Relaxed structures from a DFT study of the reaction C5H5* + H* → CpH (ligand's removal by adsorbed hydrogen; following CpH → C5H5* + H*) on bare W(110)

They can include metastable forms and reference structures, such as a clean host or a free molecule. Learned potentials proposed many of the starting structures, and made any amorphous part.

A slab (C5H6W64), relaxed in r2SCAN+rVV10 with the first 32 atoms held:
75
Lattice="10.9511 0 0 -3.6504 10.3248 0 0 0 22.5" pbc="T T F"
W 0.913 1.291 6
W 3.65 1.291 6
W 6.388 1.291 6
W 9.126 1.291 6
W 0 3.872 6
W 2.738 3.872 6
W 5.475 3.872 6
W 8.213 3.872 6
W -0.913 6.453 6
W 1.825 6.453 6
W 4.563 6.453 6
W 7.301 6.453 6
W -1.825 9.034 6
W 0.913 9.034 6
W 3.65 9.034 6
W 6.388 9.034 6
W 0 0 8.235
W 2.738 0 8.235
W 5.476 0 8.235
W 8.213 0 8.235
W -0.913 2.581 8.235
W 1.825 2.581 8.235
W 4.563 2.581 8.235
W 7.301 2.581 8.235
W -1.825 5.162 8.235
W 0.913 5.162 8.235
W 3.65 5.162 8.235
W 6.388 5.162 8.235
W -2.738 7.744 8.235
W 0 7.744 8.235
W 2.738 7.744 8.235
W 5.475 7.744 8.235
W 0.919 1.304 10.483
W 3.651 1.296 10.481
W 6.388 1.289 10.46
W 9.14 1.282 10.491
W 0.005 3.873 10.48
W 2.75 3.89 10.452
W 5.482 3.869 10.481
W 8.23 3.857 10.483
W 7.304 6.444 10.479
W -0.913 6.453 10.461
W 1.819 6.46 10.48
W 4.562 6.458 10.48
W -1.84 9.045 10.493
W 0.894 9.046 10.485
W 3.638 9.036 10.478
W 6.381 9.024 10.463
W 5.453 0.016 12.642
W 4.615 2.58 12.625
W 7.302 2.569 12.631
W -1.815 5.147 12.642
W 0.877 5.201 12.619
W 3.639 5.178 12.643
W 6.395 5.153 12.646
W -0.019 7.744 12.635
W 2.723 7.736 12.648
W 5.453 7.719 12.619
W 8.207 7.686 12.612
W 4.508 10.301 12.609
W 2.718 0.029 12.738
W -0.873 2.578 12.743
W 1.819 2.581 12.678
W 7.255 10.271 12.743
H 3.335 3.547 13.694
C -0.469 1.38 14.747
C 1.924 1.39 14.668
C 0.707 2.29 14.676
C -2.234 10.322 14.761
C 10.934 0.016 14.951
H 9.537 1.692 15.183
H -1.646 9.521 15.196
H 2.756 1.68 15.3
H 0.733 3.154 15.333
H 6.728 9.585 15.483

A slab (C5H6W64), relaxed in r2SCAN+rVV10 with the first 32 atoms held:
75
Lattice="10.9511 0 0 -3.6504 10.3248 0 0 0 22.5" pbc="T T F"
W 0.913 1.291 6
W 3.65 1.291 6
W 6.388 1.291 6
W 9.126 1.291 6
W 0 3.872 6
W 2.738 3.872 6
W 5.475 3.872 6
W 8.213 3.872 6
W -0.913 6.453 6
W 1.825 6.453 6
W 4.563 6.453 6
W 7.301 6.453 6
W -1.825 9.034 6
W 0.913 9.034 6
W 3.65 9.034 6
W 6.388 9.034 6
W 0 0 8.235
W 2.738 0 8.235
W 5.476 0 8.235
W 8.213 0 8.235
W -0.913 2.581 8.235
W 1.825 2.581 8.235
W 4.563 2.581 8.235
W 7.301 2.581 8.235
W -1.825 5.162 8.235
W 0.913 5.162 8.235
W 3.65 5.162 8.235
W 6.388 5.162 8.235
W -2.738 7.744 8.235
W 0 7.744 8.235
W 2.738 7.744 8.235
W 5.475 7.744 8.235
W 0.915 1.29 10.481
W 3.653 1.286 10.483
W 6.395 1.264 10.478
W 9.119 1.299 10.494
W 0.013 3.866 10.483
W 2.744 3.865 10.48
W 5.482 3.859 10.481
W 8.228 3.885 10.45
W 1.828 6.443 10.485
W 4.571 6.448 10.469
W -0.905 6.452 10.482
W 7.299 6.455 10.47
W -1.828 9.038 10.477
W 0.9 9.026 10.468
W 3.639 9.023 10.462
W 6.373 9.048 10.49
W 1.838 2.568 12.649
W 3.674 5.135 12.645
W -1.805 5.19 12.601
W 0.925 5.157 12.65
W 6.393 5.178 12.64
W 2.774 7.699 12.611
W 5.48 7.725 12.642
W -2.738 7.751 12.64
W -3.613 10.301 12.644
W 5.523 -0.001 12.692
W -0.9 2.568 12.66
W 4.555 2.578 12.663
W 7.315 2.655 12.681
W 0.026 7.74 12.656
W -0.914 10.323 12.65
W 4.563 10.26 12.812
H 0.346 9.411 13.752
C 6.078 1.681 14.558
C 8.425 1.864 14.624
C 6.669 0.267 14.657
C 7.185 2.631 14.803
C 8.147 0.414 14.869
H 9.376 2.279 14.993
H 5.13 1.906 15.062
H 2.537 9.846 15.286
H 7.088 3.492 15.451
H 4.984 10.22 15.686

A slab (C5H6W64), relaxed in r2SCAN+rVV10 with the first 32 atoms held:
75
Lattice="10.9511 0 0 -3.6504 10.3248 0 0 0 22.5" pbc="T T F"
W 0.913 1.291 6
W 3.65 1.291 6
W 6.388 1.291 6
W 9.126 1.291 6
W 0 3.872 6
W 2.738 3.872 6
W 5.475 3.872 6
W 8.213 3.872 6
W -0.913 6.453 6
W 1.825 6.453 6
W 4.563 6.453 6
W 7.301 6.453 6
W -1.825 9.034 6
W 0.913 9.034 6
W 3.65 9.034 6
W 6.388 9.034 6
W 0 0 8.235
W 2.738 0 8.235
W 5.476 0 8.235
W 8.213 0 8.235
W -0.913 2.581 8.235
W 1.825 2.581 8.235
W 4.563 2.581 8.235
W 7.301 2.581 8.235
W -1.825 5.162 8.235
W 0.913 5.162 8.235
W 3.65 5.162 8.235
W 6.388 5.162 8.235
W -2.738 7.744 8.235
W 0 7.744 8.235
W 2.738 7.744 8.235
W 5.475 7.744 8.235
W 0.919 1.285 10.478
W 3.658 1.265 10.479
W 6.386 1.3 10.496
W 9.131 1.288 10.48
W 0.009 3.866 10.48
W 2.746 3.86 10.481
W 5.491 3.888 10.45
W 8.227 3.866 10.486
W -0.907 6.444 10.482
W 1.832 6.448 10.469
W 4.558 6.456 10.47
W 7.304 6.455 10.484
W -1.838 9.026 10.464
W 0.9 9.023 10.465
W 3.634 9.048 10.492
W 6.385 9.035 10.474
W -0.873 2.554 12.647
W 0.926 5.132 12.643
W 3.653 5.181 12.64
W 6.39 5.2 12.613
W 0.01 7.702 12.61
W 2.736 7.726 12.641
W 5.48 7.743 12.642
W -2.729 7.759 12.631
W -3.636 10.316 12.64
W 4.599 10.304 12.646
W 1.832 2.576 12.665
W 7.333 2.55 12.665
W 4.579 2.657 12.688
W -1.81 5.148 12.67
W -0.888 10.32 12.679
W 1.828 10.268 12.808
H 7.654 4.296 13.73
C 3.331 1.688 14.526
C 3.911 0.267 14.632
C 5.678 1.845 14.655
C 4.446 2.627 14.805
C 5.38 0.4 14.875
H 2.381 1.924 15.024
H 6.626 2.241 15.04
H -0.244 9.84 15.238
H 4.34 3.483 15.459
H 2.205 10.183 15.684

A slab (C5H6W64), relaxed in r2SCAN+rVV10 with the first 32 atoms held:
75
Lattice="10.9511 0 0 -3.6504 10.3248 0 0 0 22.5" pbc="T T F"
W 0.913 1.291 6
W 3.65 1.291 6
W 6.388 1.291 6
W 9.126 1.291 6
W 0 3.872 6
W 2.738 3.872 6
W 5.476 3.872 6
W 8.213 3.872 6
W -0.913 6.453 6
W 1.825 6.453 6
W 4.563 6.453 6
W 7.301 6.453 6
W -1.825 9.034 6
W 0.913 9.034 6
W 3.65 9.034 6
W 6.388 9.034 6
W 0 0 8.235
W 2.738 0 8.235
W 5.476 0 8.235
W 8.213 0 8.235
W -0.913 2.581 8.235
W 1.825 2.581 8.235
W 4.563 2.581 8.235
W 7.301 2.581 8.235
W -1.825 5.162 8.235
W 0.913 5.162 8.235
W 3.65 5.162 8.235
W 6.388 5.162 8.235
W -2.738 7.744 8.235
W 0 7.744 8.235
W 2.738 7.744 8.235
W 5.476 7.744 8.235
W 6.404 9.051 10.443
W 0.914 1.292 10.48
W 3.652 1.282 10.478
W 6.388 1.291 10.467
W 9.123 1.296 10.479
W -0.009 3.871 10.48
W 2.731 3.861 10.461
W 5.459 3.883 10.493
W 8.197 3.882 10.485
W 1.841 6.442 10.494
W -0.912 6.452 10.463
W 4.57 6.464 10.481
W 7.301 6.458 10.477
W -1.817 9.031 10.48
W 0.932 9.019 10.485
W 3.656 9.034 10.477
W 8.226 0.013 12.615
W 4.539 2.536 12.616
W 1.815 2.562 12.621
W 10.03 2.567 12.649
W 0.86 5.138 12.611
W 9.103 5.163 12.638
W -2.704 7.735 12.619
W 0.009 7.734 12.631
W -0.919 10.32 12.643
W 7.299 10.311 12.626
W 7.302 2.572 12.653
W 6.372 5.209 12.738
W 2.786 7.746 12.744
W 5.492 7.758 12.656
W 1.851 10.302 12.659
W 3.61 5.105 12.752
H 5.831 1.687 13.741
C 3.214 6.556 14.749
C 5.611 6.601 14.658
C 4.377 7.48 14.657
C 5.117 5.201 14.754
C 3.682 5.201 14.957
H 5.716 4.409 15.194
H 2.268 6.864 15.187
H 6.433 6.906 15.297
H 4.396 8.356 15.297
H 3.143 4.444 15.506
